Relaxed point defects in KNaSb2Li4 (R-3m)

Each is one defect in a periodic cell, named by the atoms that it adds and removes. Nearby atoms may have rearranged, and its site needn't be the most stable one. Unless it was free, the lattice is the bulk crystal's, which may come from another functional.

Sb in place of one Li atom (K6Li23Na6Sb13, charge -1, atomic moments summing to 0.5 μB), loosely relaxed in r2SCAN+rVV10:
48
Lattice="4.7683 -8.259 0 2.3842 1.3765 9.1462 -9.5367 -8.259 0" pbc="T T T"
K -4.812 -8.188 0.002
K 0.195 -7.993 0.025
K -2.532 -12.353 0.09
K -2.468 -4.091 0.094
Sb 0.246 -2.322 0.847
Li -2.347 -9.5 1.761
Li -7.032 -9.445 1.806
Li 2.578 -9.543 1.914
Li -4.762 -5.382 1.852
Li 0.075 -5.166 1.954
Sb 0.029 -10.893 2.525
Sb -2.36 -6.762 2.533
Sb -7.066 -6.75 2.521
Sb -4.764 -10.86 2.568
Sb 2.299 -6.745 2.668
Li -4.759 -13.601 2.754
Li 0.004 -8.18 3.344
Li -2.422 -12.29 3.542
Li -4.744 -8.147 3.464
Sb -0.153 -2.872 3.503
Na 4.793 -8.082 3.678
Li -2.556 -4.131 3.677
Li 2.458 -4.153 3.77
Na -2.355 -9.503 4.501
Na -4.859 -5.459 4.575
Na -7.059 -9.576 4.67
Na 2.258 -9.486 4.74
Na -0.022 -5.63 4.72
Li -4.737 -10.969 5.588
Li -0.01 -10.907 5.746
Li -7.213 -6.77 5.662
Li 2.441 -6.73 5.708
Li -2.436 -6.785 5.75
Li 0.007 -2.608 6.165
Li 4.757 -5.395 6.437
Sb -2.324 -12.245 6.451
Sb -4.758 -8.159 6.518
Sb -0.025 -8.164 6.717
Sb -2.433 -4.048 6.747
Sb 2.371 -4.037 6.688
Sb 4.742 -8.136 6.786
Li -2.417 -9.537 7.209
Li -4.796 -5.458 7.282
Li 0.019 -5.436 7.409
Li 2.43 -1.278 7.379
Li 2.337 -9.503 7.486
K -2.635 -14.373 9.094
K -4.436 -11.25 9.088

K in place of one Sb atom (K7Li24Na6Sb11, charge -2), relaxed in r2SCAN+rVV10:
48
Lattice="4.7683 -8.259 0 2.3842 1.3765 9.1462 -9.5367 -8.259 0" pbc="T T T"
K -2.432 -12.426 0.034
K -9.25 -8.176 0.048
K -6.746 -12.079 0.187
Li 2.406 -9.62 1.489
Li 0.124 -5.351 1.457
Li -4.813 -5.513 1.849
Li -2.415 -9.693 1.866
Li -4.729 -13.776 2.166
Li -7.122 -9.594 2.225
Sb 2.36 -6.85 2.297
Sb -0.041 -11.045 2.547
Sb -7.09 -6.854 2.502
Sb -2.43 -6.898 2.477
Sb 0.033 -2.731 2.47
Sb -4.728 -10.996 2.72
Li 0.02 -8.289 3.303
Li -2.354 -4.075 3.261
Li 4.792 -8.266 3.375
Li -4.798 -8.236 3.521
Li 2.355 -4.16 3.504
Li -2.368 -12.434 3.612
Na -0.123 -5.565 4.226
Na 2.388 -9.666 4.362
Na -2.378 -9.6 4.492
Na -4.561 -5.416 4.467
Na 4.723 -5.48 4.935
Na 2.43 -1.461 4.881
Li 2.156 -6.902 5.427
Li -6.838 -6.782 5.392
Li -0.021 -2.917 5.449
Li -0.056 -11.042 5.623
Li -2.424 -6.906 5.64
Li -4.722 -11.018 5.787
Sb -0.119 -8.273 6.45
Sb -2.413 -4.155 6.52
Sb -4.727 -8.276 6.619
Sb 2.33 -4.226 6.622
Sb -2.445 -12.474 6.682
K 4.958 -8.062 7.037
Li -0.081 -5.551 6.999
Li -2.371 -9.658 7.124
Li 2.091 -9.72 7.179
Li -4.765 -5.507 7.176
Li 2.736 -1.721 7.78
Li 4.531 -5.086 8.191
K -2.41 -6.897 9.13
K 2.04 -6.901 9.128
K -0.164 -2.925 9.075

K in place of one Sb atom (K7Li24Na6Sb11, charge +3, atomic moments summing to 0.4 μB), relaxed in r2SCAN+rVV10:
48
Lattice="4.7683 -8.259 0 2.3842 1.3765 9.1462 -9.5367 -8.259 0" pbc="T T T"
K -0.161 -8.141 0.023
K -2.359 -4.332 0.008
K -4.788 -8.293 0.06
K -2.686 -12.573 0.201
K -6.88 -12.229 0.219
Li 2.407 -9.617 1.69
Li -2.441 -9.651 1.778
Li -4.835 -5.555 1.783
Li 0.077 -5.453 1.805
Li -7.098 -9.596 2.015
Li -4.779 -13.761 2.134
Sb -0.017 -11.028 2.231
Sb -2.408 -6.89 2.499
Sb 2.395 -6.888 2.583
Sb 0.021 -2.731 2.603
Sb -4.745 -10.989 2.689
Sb -7.178 -6.897 2.773
Li 4.746 -8.278 3.05
Li -2.39 -4.106 3.144
Li -0.009 -8.316 3.231
Li -2.334 -12.359 3.494
Li -4.723 -8.227 3.525
Li 2.379 -4.143 3.512
Na -0.327 -5.684 4.431
Na 2.111 -9.821 4.476
Na -2.294 -9.581 4.47
Na -4.55 -5.334 4.457
Na -4.709 -13.561 4.75
Na -6.98 -9.699 4.67
Li 2.004 -6.639 5.394
Li 0.039 -3.203 5.407
Li -6.781 -6.68 5.562
Li -4.628 -10.913 5.69
Li -2.425 -6.91 5.779
Li -0.046 -11.012 5.891
K 4.464 -8.454 6.499
Sb -2.359 -12.398 6.629
Sb 0.08 -8.27 6.591
Sb -2.34 -4.043 6.614
Sb -4.74 -8.233 6.659
Sb 2.39 -4.115 6.656
Li -2.338 -9.619 7.226
Li -4.687 -5.472 7.233
Li -0.053 -5.552 7.264
Li 2.831 -1.586 7.647
Li 4.79 -5.043 7.691
Li 1.847 -9.94 7.946
K -6.954 -6.774 9.141

K in place of one Sb atom (K7Li24Na6Sb11, charge +1, atomic moments summing to 0.4 μB), relaxed in r2SCAN+rVV10:
48
Lattice="4.7683 -8.259 0 2.3842 1.3765 9.1462 -9.5367 -8.259 0" pbc="T T T"
K -4.796 -8.288 0.032
K -0.176 -8.157 0.031
K -2.393 -4.333 0.023
K -2.605 -12.509 0.134
K -9.32 -8.147 0.07
K -6.867 -12.219 0.202
Li 2.422 -9.612 1.634
Li 0.087 -5.419 1.745
Li -2.423 -9.657 1.811
Li -4.83 -5.523 1.797
Li -7.131 -9.602 2.033
Li -4.779 -13.773 2.112
Sb -0.028 -11.028 2.414
Sb -2.408 -6.887 2.529
Sb 2.359 -6.845 2.46
Sb 0.038 -2.753 2.532
Sb -4.749 -10.996 2.672
Sb -7.146 -6.883 2.658
Li 0.023 -8.3 3.3
Li 4.713 -8.285 3.309
Li -2.37 -4.076 3.262
Li -2.363 -12.389 3.527
Li -4.761 -8.247 3.514
Li 2.352 -4.159 3.526
Na -0.2 -5.624 4.409
Na 2.306 -9.692 4.499
Na -2.341 -9.606 4.479
Na -4.605 -5.409 4.463
Na 2.444 -1.42 4.706
Na 4.783 -5.453 4.768
Li 2.155 -6.771 5.415
Li 0.009 -3.022 5.43
Li -6.893 -6.732 5.534
Li -4.7 -10.971 5.69
Li -0.037 -11.012 5.699
Li -2.425 -6.913 5.737
Sb -2.378 -12.392 6.623
Sb -4.755 -8.252 6.641
Sb -0.006 -8.258 6.567
Sb -2.387 -4.108 6.586
Sb 2.357 -4.143 6.609
K 4.728 -8.336 6.987
Li -2.356 -9.626 7.182
Li -4.739 -5.49 7.209
Li -0.042 -5.538 7.171
Li 1.946 -9.872 7.598
Li 2.793 -1.638 7.65
Li 4.723 -5.08 7.696

K in place of one Sb atom (K7Li24Na6Sb11, charge -1, atomic moments summing to 0.4 μB), relaxed in r2SCAN+rVV10:
48
Lattice="4.7683 -8.259 0 2.3842 1.3765 9.1462 -9.5367 -8.259 0" pbc="T T T"
K -2.332 -12.404 0.01
K -4.747 -8.287 0.002
K -0.368 -8.34 0.009
K -9.215 -8.279 0.085
K -6.897 -11.968 0.181
Li 2.408 -9.667 1.549
Li 0.04 -5.364 1.516
Li -2.428 -9.683 1.939
Li -4.809 -5.512 1.869
Li -4.751 -13.773 2.009
Li -7.124 -9.586 2.157
Sb 2.325 -6.858 2.15
Sb -2.433 -6.895 2.453
Sb -0.043 -11.043 2.566
Sb -7.121 -6.873 2.606
Sb 0.051 -2.739 2.59
Sb -4.73 -11.023 2.696
Li 0.003 -8.269 3.29
Li -2.386 -4.108 3.299
Li 4.706 -8.253 3.404
Li -4.763 -8.268 3.506
Li 2.356 -4.203 3.482
Li -2.345 -12.422 3.552
Na -0.179 -5.521 4.294
Na 2.382 -9.702 4.352
Na -4.617 -5.48 4.515
Na -2.371 -9.612 4.557
Na -4.731 -13.684 4.793
Na 2.345 -1.446 4.787
Li 2.142 -6.906 5.246
Li -6.86 -6.922 5.536
Li -0.03 -11.065 5.61
Li -0.003 -2.837 5.578
Li -2.388 -6.932 5.688
Li -4.722 -11.039 5.775
Sb -0.047 -8.291 6.45
Sb -2.391 -4.198 6.523
Sb -4.665 -8.325 6.601
Sb 2.405 -4.289 6.62
Sb -2.413 -12.512 6.726
Li 2.198 -9.762 7.079
K 4.715 -7.694 7.103
Li -0.028 -5.574 7.056
Li -2.291 -9.702 7.189
Li -4.71 -5.563 7.232
Li 2.586 -1.585 7.467
Li 4.641 -4.924 8.26
K -0.131 -2.879 9.056

Na in place of one Sb atom (K6Li24Na7Sb11, charge -2), relaxed in r2SCAN+rVV10:
48
Lattice="4.7683 -8.259 0 2.3842 1.3765 9.1462 -9.5367 -8.259 0" pbc="T T T"
K -2.379 -12.387 0.024
K -4.771 -8.272 0.005
K -0.208 -8.262 0.03
K -9.348 -8.211 0.035
K -7.022 -12.26 0.105
Li 2.421 -9.58 1.45
Li 0.039 -5.435 1.699
Li -2.389 -9.657 1.91
Li -4.783 -5.496 1.885
Li -4.753 -13.769 2.034
Li -7.138 -9.62 2.05
Sb -7.111 -6.867 2.529
Sb -2.403 -6.879 2.525
Sb 2.368 -6.842 2.453
Sb -4.746 -11.009 2.619
Sb -0.025 -11.035 2.601
Sb 0.029 -2.752 2.558
Li 0.01 -8.276 3.406
Li 4.774 -8.282 3.412
Li -2.366 -4.098 3.398
Li -4.777 -8.246 3.516
Li 2.379 -4.15 3.534
Li -2.388 -12.427 3.568
Na 2.404 -9.619 4.374
Na -0.048 -5.564 4.437
Na -2.391 -9.618 4.579
Na -4.683 -5.463 4.557
Na 2.356 -1.369 4.725
Na 4.745 -5.622 4.821
Li -0.023 -2.839 5.507
Li 2.237 -6.944 5.641
Li -4.765 -11.038 5.733
Li -0.019 -11.002 5.657
Li -6.978 -6.889 5.653
Li -2.411 -6.885 5.687
Sb -2.399 -12.415 6.648
Sb -4.672 -8.276 6.595
Sb -0.119 -8.24 6.554
Sb 2.364 -4.16 6.631
Sb -2.404 -4.131 6.579
Na 4.766 -8.281 6.905
Li -2.372 -9.654 7.237
Li 2.168 -9.636 7.187
Li -0.041 -5.502 7.17
Li -4.743 -5.518 7.253
Li 2.602 -1.417 7.472
Li 4.698 -5.393 7.768
K -0.072 -2.782 9.108

Na in place of one Sb atom (K6Li24Na7Sb11, charge +3, atomic moments summing to 0.3 μB), relaxed in r2SCAN+rVV10:
48
Lattice="4.7683 -8.259 0 2.3842 1.3765 9.1462 -9.5367 -8.259 0" pbc="T T T"
K -9.373 -8.168 0.021
K -2.59 -12.495 0.144
K -4.782 -8.284 0.052
K -0.147 -8.193 0.064
K -2.403 -4.293 0.053
K -6.933 -12.251 0.227
Li -2.422 -9.649 1.815
Li -4.814 -5.528 1.804
Li 0.036 -5.475 1.819
Li 2.374 -9.637 1.87
Li -4.769 -13.754 2.025
Li -7.101 -9.599 1.959
Sb -0.008 -11.03 2.384
Sb -2.397 -6.884 2.526
Sb -4.753 -10.999 2.646
Sb 2.391 -6.891 2.584
Sb 0.013 -2.725 2.595
Sb -7.179 -6.896 2.72
Li 4.753 -8.269 3.127
Li -2.391 -4.106 3.306
Li -0.021 -8.318 3.355
Li -2.351 -12.371 3.481
Li -4.734 -8.243 3.486
Li 2.372 -4.144 3.518
Na -2.345 -9.616 4.496
Na -0.236 -5.643 4.46
Na -4.599 -5.407 4.47
Na -7.017 -9.669 4.619
Na 2.229 -9.732 4.592
Na -4.729 -13.629 4.66
Li -6.835 -6.701 5.526
Li 2.085 -6.731 5.468
Li 0.004 -3.084 5.472
Li -4.676 -10.953 5.649
Li -0.052 -11.028 5.716
Li -2.421 -6.911 5.714
Sb -2.389 -12.423 6.626
Sb 0.026 -8.271 6.585
Na 4.755 -8.279 6.59
Sb -4.779 -8.237 6.649
Sb -2.355 -4.086 6.593
Sb 2.354 -4.148 6.629
Li -4.719 -5.469 7.246
Li -2.381 -9.65 7.255
Li -0.06 -5.556 7.278
Li 4.754 -5.016 7.584
Li 2.822 -1.636 7.553
Li 1.948 -9.889 7.665

Na in place of one Sb atom (K6Li24Na7Sb11, charge -1, atomic moments summing to 0.3 μB), relaxed in r2SCAN+rVV10:
48
Lattice="4.7683 -8.259 0 2.3842 1.3765 9.1462 -9.5367 -8.259 0" pbc="T T T"
K -2.4 -12.4 0.036
K -4.768 -8.279 0.01
K -0.198 -8.267 0.027
K -7.001 -12.248 0.112
K -9.335 -8.204 0.059
Li 2.43 -9.589 1.464
Li 0.035 -5.427 1.702
Li -2.405 -9.654 1.909
Li -4.8 -5.503 1.877
Li -4.762 -13.764 2.026
Li -7.138 -9.615 2.027
Sb 2.353 -6.841 2.434
Sb -2.404 -6.879 2.532
Sb -4.75 -11.01 2.632
Sb -0.03 -11.027 2.577
Sb -7.128 -6.877 2.59
Sb 0.035 -2.749 2.576
Li 0.007 -8.274 3.391
Li 4.742 -8.276 3.397
Li -2.375 -4.102 3.383
Li -4.771 -8.254 3.51
Li 2.375 -4.162 3.512
Li -2.386 -12.413 3.553
Na 2.396 -9.632 4.359
Na -0.067 -5.554 4.426
Na -2.379 -9.613 4.577
Na -4.688 -5.465 4.557
Na 2.368 -1.397 4.715
Na 4.75 -5.572 4.799
Li -0.033 -2.876 5.513
Li -0.008 -10.997 5.648
Li 2.231 -6.919 5.571
Li -4.751 -11.029 5.74
Li -6.998 -6.867 5.659
Li -2.399 -6.888 5.691
Sb -4.696 -8.272 6.608
Sb -0.082 -8.247 6.56
Sb 2.365 -4.156 6.641
Sb -2.407 -4.13 6.583
Sb -2.379 -12.415 6.652
Na 4.765 -8.27 6.892
Li -2.356 -9.652 7.241
Li 2.188 -9.668 7.189
Li -0.037 -5.514 7.172
Li -4.738 -5.516 7.264
Li 2.591 -1.436 7.512
Li 4.723 -5.349 7.779
K -0.072 -2.823 9.138

Li in place of one Sb atom (K6Li25Na6Sb11, charge -2, atomic moments summing to 0.6 μB), relaxed in r2SCAN+rVV10:
48
Lattice="4.7683 -8.259 0 2.3842 1.3765 9.1462 -9.5367 -8.259 0" pbc="T T T"
K -7.116 -12.357 0.003
K -9.43 -8.233 0.011
Li 2.431 -9.605 1.453
Li 0.01 -5.458 1.75
Li -4.771 -13.767 1.936
Li -7.159 -9.633 1.947
Li -2.383 -9.642 1.882
Li -4.78 -5.497 1.877
Sb 2.352 -6.839 2.434
Sb -7.127 -6.875 2.511
Sb -2.399 -6.887 2.526
Sb 0.029 -2.77 2.547
Sb -4.757 -11.013 2.56
Sb -0.022 -11.023 2.576
Li 0.021 -8.255 3.399
Li -2.374 -4.115 3.426
Li -2.394 -12.413 3.504
Li -4.782 -8.265 3.482
Li 4.752 -8.256 3.454
Li 2.375 -4.149 3.47
Na 2.439 -9.596 4.359
Na 0.004 -5.507 4.484
Na -2.372 -9.634 4.576
Na -4.759 -5.493 4.581
Na 4.733 -5.578 4.703
Na 2.319 -1.379 4.672
Li 2.365 -6.892 5.639
Li -0.023 -2.756 5.629
Li -4.782 -11.026 5.733
Li 0.025 -10.985 5.658
Li -7.166 -6.886 5.732
Li -2.388 -6.889 5.673
Sb -2.357 -12.363 6.616
Sb -4.736 -8.277 6.582
Sb -0.038 -8.246 6.568
Sb -2.413 -4.167 6.567
Sb 2.379 -4.14 6.608
Li 4.754 -8.264 6.719
Li 2.384 -9.641 7.134
Li -0.006 -5.507 7.186
Li -2.358 -9.63 7.254
Li -4.755 -5.527 7.274
Li 2.366 -1.401 7.404
Li 4.753 -5.522 7.478
K 0.045 -10.994 9.127
K -2.376 -6.893 9.129
K 2.298 -6.897 9.114
K -0.049 -2.8 9.114

Li in place of one Sb atom (K6Li25Na6Sb11, charge -1, atomic moments summing to 0.9 μB), relaxed in r2SCAN+rVV10:
48
Lattice="4.7683 -8.259 0 2.3842 1.3765 9.1462 -9.5367 -8.259 0" pbc="T T T"
K -7.091 -12.343 0.024
Li 2.395 -9.627 1.643
Li 0.014 -5.481 1.762
Li -4.768 -13.759 1.917
Li -7.155 -9.618 1.923
Li -2.39 -9.636 1.869
Li -4.782 -5.499 1.864
Sb -0.007 -11.015 2.542
Sb -7.135 -6.873 2.514
Sb -2.39 -6.886 2.515
Sb 2.37 -6.861 2.466
Sb 0.011 -2.764 2.499
Sb -4.762 -11.01 2.561
Li 0.014 -8.266 3.399
Li 4.763 -8.253 3.431
Li -2.376 -4.123 3.408
Li -2.386 -12.406 3.479
Li -4.779 -8.269 3.477
Li 2.381 -4.136 3.471
Na 2.428 -9.609 4.453
Na -0.005 -5.522 4.484
Na -2.369 -9.641 4.567
Na -4.743 -5.499 4.567
Na 4.756 -5.559 4.657
Na 2.328 -1.37 4.65
Li -4.773 -11.007 5.708
Li 0.007 -10.998 5.663
Li -7.132 -6.861 5.692
Li -2.393 -6.897 5.681
Li 2.365 -6.882 5.667
Li -0.016 -2.779 5.658
Sb -2.359 -12.358 6.611
Sb -4.748 -8.268 6.595
Sb -0.03 -8.255 6.568
Sb -2.409 -4.166 6.566
Sb 2.376 -4.143 6.584
Li 4.77 -8.251 6.768
Li 2.317 -9.691 7.191
Li -2.365 -9.619 7.249
Li -0.009 -5.523 7.197
Li -4.765 -5.526 7.272
Li 4.757 -5.404 7.387
Li 2.45 -1.449 7.372
K -0.001 -11.008 9.138
K -7.103 -6.858 9.141
K -2.384 -6.889 9.134
K 2.321 -6.893 9.112
K -0.048 -2.814 9.112

Li in place of one Sb atom (K6Li25Na6Sb11, charge -3, atomic moments summing to 0.3 μB), relaxed in r2SCAN+rVV10:
48
Lattice="4.7683 -8.259 0 2.3842 1.3765 9.1462 -9.5367 -8.259 0" pbc="T T T"
K -7.136 -12.36 -0.001
K -9.44 -8.244 0.002
Li 2.427 -9.609 1.437
Li 0.009 -5.462 1.749
Li -4.758 -13.774 1.921
Li -2.367 -9.64 1.907
Li -4.765 -5.49 1.921
Li -7.159 -9.626 1.978
Sb -7.105 -6.857 2.441
Sb 2.357 -6.839 2.439
Sb -2.394 -6.887 2.534
Sb 0.024 -2.767 2.541
Sb -4.747 -11.016 2.559
Sb -0.015 -11.026 2.613
Li 0.021 -8.245 3.426
Li -2.381 -12.425 3.518
Li -4.789 -8.261 3.499
Li 4.803 -8.249 3.524
Li -2.372 -4.115 3.462
Li 2.373 -4.141 3.457
Na 2.44 -9.58 4.363
Na 0.023 -5.497 4.501
Na -2.375 -9.644 4.606
Na -4.758 -5.514 4.622
Na 4.726 -5.555 4.695
Na 2.338 -1.398 4.69
Li -0.031 -2.715 5.642
Li 0.024 -10.993 5.676
Li -7.154 -6.918 5.719
Li -2.387 -6.891 5.685
Li 2.381 -6.917 5.682
Li -4.782 -11.02 5.766
Sb -2.361 -12.358 6.632
Sb -4.703 -8.276 6.593
Sb -0.067 -8.244 6.569
Sb -2.41 -4.18 6.563
Sb 2.372 -4.143 6.605
Li 4.763 -8.269 6.7
Li 2.375 -9.611 7.124
Li -0.006 -5.504 7.186
Li -2.364 -9.623 7.273
Li -4.751 -5.528 7.308
Li 2.349 -1.375 7.382
Li 4.753 -5.564 7.461
K 0.083 -10.967 9.119
K -2.367 -6.881 9.136
K 2.292 -6.894 9.12
K -0.07 -2.781 9.103

One Sb vacancy (K12Li48Na12Sb23, charge +3), relaxed in r2SCAN+rVV10:
95
Lattice="-9.5367 2.753 -9.1462 -2.3842 -9.6355 -9.1462 -11.9209 1.3765 9.1462" pbc="T T T"
Li -11.876 -6.86 -15.101
Na -11.91 -4.032 -13.455
Li -14.649 -5.271 -12.736
Li -9.195 -5.316 -12.739
Sb -7.149 -6.876 -11.607
Sb -9.525 -2.756 -11.615
Sb -14.285 -2.741 -11.592
Li -16.763 -4.094 -10.994
Li -11.903 -3.541 -10.357
K -14.444 -5.409 -9.187
K -9.364 -5.405 -9.205
K -19.2 -5.539 -9.135
K -11.806 -0.946 -9.029
Li -16.76 -6.895 -7.456
Li -11.922 -6.89 -7.463
Li -14.291 -2.681 -7.455
Li -7.068 -6.89 -7.377
Li -9.491 -2.682 -7.372
Li -19.089 -2.77 -7.302
Li -4.842 -2.797 -7.167
Li -2.378 -6.861 -7.047
Li -7.127 1.368 -7.042
Sb -9.496 -8.269 -6.934
Sb -11.906 -4.094 -6.927
Li -11.864 1.403 -6.878
Sb -16.7 -4.127 -6.673
Sb -7.154 -4.135 -6.594
Sb -14.264 0.022 -6.574
Sb -4.715 -8.251 -6.386
Sb -21.462 -4.135 -6.424
Sb -9.498 0.035 -6.398
Li -9.582 -5.546 -6.037
Li -14.296 -5.506 -5.897
Li -16.632 -1.357 -5.769
Li -19.048 -5.508 -5.662
Li -21.443 -1.355 -5.665
Li -11.909 -1.367 -5.673
Li -14.295 2.757 -5.656
Li -4.771 -5.486 -5.628
Li -7.13 -1.396 -5.623
Na -16.63 -6.879 -4.746
Na -11.901 -6.86 -4.748
Na -7.39 -6.763 -4.67
Na -9.564 -3.039 -4.691
Na -14.304 -2.799 -4.721
Na -16.748 1.38 -4.739
Na -18.883 -2.646 -4.641
Na -4.712 -2.728 -4.521
Na -7.065 1.317 -4.306
Na -11.939 1.367 -4.203
Li -9.501 -0.424 -3.602
Li -16.672 -4.136 -3.515
Li -2.332 -4.058 -3.457
Li -19.068 0.008 -3.511
Li -14.357 -0.029 -3.521
Li -4.679 0.004 -3.456
Li -9.555 -8.277 -3.399
Li -11.94 -4.143 -3.387
Li -7.133 -4.12 -3.425
Sb -14.285 -5.506 -2.703
Sb -19.062 2.764 -2.707
Sb -9.571 -5.529 -2.617
Sb -16.679 -1.375 -2.626
Sb -2.315 -1.337 -2.626
Sb -11.9 -1.368 -2.51
Sb -14.287 2.762 -2.502
Sb -7.127 -1.368 -2.446
Li -11.929 -6.89 -2.052
Li -16.635 -6.848 -2.03
Li -14.299 -2.752 -1.999
Li -21.397 1.406 -2.026
Li -16.687 1.375 -2.01
Li -9.54 -2.834 -1.871
Li -18.973 -2.698 -1.849
Li -4.725 -2.731 -1.825
Li -12.398 1.096 -1.168
Li -6.632 1.092 -1.189
K -14.247 -8.232 -0.045
K -11.995 -4.225 0.015
K -16.575 -4.141 0
K -7.188 -4.149 -0.001
K -9.524 -0.184 -0.043
K -19.028 0.104 0.004
K -14.659 -0.2 0.06
K -4.321 -0.117 0.121
Li -11.969 -1.435 1.694
Li -7.073 -1.403 1.681
Sb -11.933 1.367 2.172
Sb -9.537 -2.769 2.474
Sb -14.315 -2.762 2.593
Sb -16.699 1.366 2.602
Li -9.532 0.01 3.241
Li -14.286 0.004 3.378
Na -11.875 -1.329 4.408
Li -11.891 1.391 5.661

Sb in place of one Li atom (K12Li47Na12Sb25, charge +2), loosely relaxed in r2SCAN+rVV10:
96
Lattice="-9.5367 2.753 -9.1462 -2.3842 -9.6355 -9.1462 -11.9209 1.3765 9.1462" pbc="T T T"
Li -11.892 -6.875 -14.794
Na -11.897 -4.126 -13.69
Li -14.277 -5.485 -12.572
Li -9.524 -5.506 -12.596
Sb -11.901 -6.878 -11.725
Sb -7.141 -6.883 -11.642
Sb -9.525 -2.754 -11.64
Sb -14.297 -2.748 -11.63
Li -16.695 -4.117 -10.974
Li -11.902 -4.136 -11.007
Li -4.759 -8.25 -10.944
Li -9.52 -0.004 -10.939
K -14.356 -5.469 -9.193
K -9.465 -5.468 -9.205
K -19.06 -5.511 -9.094
K -4.758 -5.486 -9.111
K -16.7 -1.389 -9.121
K -11.908 -1.373 -9.117
K -7.125 -1.386 -9.113
K -9.555 2.739 -9.086
Sb -11.913 -6.872 -7.451
Li -2.39 -6.877 -7.254
Li -7.139 -6.836 -7.268
Li -14.372 -2.757 -7.262
Li -9.485 -2.772 -7.268
Li -7.144 1.361 -7.257
Li -16.701 -6.832 -7.243
Li -19.079 -2.762 -7.246
Li -4.763 -2.756 -7.232
Li -11.912 1.373 -7.234
Sb -4.796 -8.254 -6.566
Sb -21.458 -4.135 -6.602
Sb -16.684 -4.13 -6.556
Sb -14.288 0.003 -6.561
Sb -9.54 -0.032 -6.564
Sb -9.515 -8.283 -6.478
Sb -11.924 -4.111 -6.48
Sb -7.151 -4.135 -6.547
Li -19.078 -5.493 -5.648
Li -4.747 -5.498 -5.645
Li -21.448 -1.393 -5.647
Li -16.698 -1.389 -5.635
Li -7.129 -1.369 -5.647
Li -14.359 -5.465 -5.524
Li -9.48 -5.48 -5.527
Li -11.907 -1.225 -5.5
Li -14.169 2.684 -5.508
Na -16.734 -6.865 -4.489
Na -7.086 -6.859 -4.508
Na -4.835 -2.798 -4.498
Na -19.065 -2.746 -4.532
Na -14.348 -2.719 -4.485
Na -9.478 -2.718 -4.513
Na -16.675 1.306 -4.482
Na -11.827 1.437 -4.499
Na -7.127 1.385 -4.548
Na -11.931 -6.883 -4.347
Li -16.694 -4.126 -3.384
Li -7.155 -4.139 -3.378
Li -2.39 -4.138 -3.397
Li -19.067 -0.013 -3.38
Li -14.274 0.009 -3.383
Li -9.503 0.005 -3.43
Li -4.771 -0.011 -3.4
Li -9.521 -8.275 -3.337
Li -11.92 -4.114 -3.336
Sb -14.297 -5.506 -2.49
Sb -9.54 -5.514 -2.508
Sb -16.668 -1.373 -2.49
Sb -11.903 -1.377 -2.506
Sb -7.138 -1.383 -2.487
Sb -2.375 -1.377 -2.508
Sb -19.063 2.749 -2.488
Sb -14.291 2.761 -2.509
Li -7.144 1.386 -1.864
Li -9.524 -2.775 -1.832
Li -4.753 -2.752 -1.805
Li -19.039 -2.739 -1.844
Li -14.287 -2.747 -1.792
Li -16.668 1.379 -1.791
Li -11.888 1.386 -1.839
Li -11.916 -6.886 -1.695
K -9.521 -0.08 -0.05
K -14.301 -0.006 0.045
K -4.752 -0.003 0.028
K -11.913 -4.126 0.054
Li -11.878 -1.423 1.907
Li -7.183 -1.446 1.888
Sb -9.53 -2.755 2.592
Sb -14.281 -2.724 2.584
Sb -16.643 1.375 2.582
Sb -11.915 1.372 2.676
Li -9.524 -0.072 3.628
Li -14.441 -0.085 3.658
Na -11.927 -1.435 4.665
Li -11.932 1.363 5.824
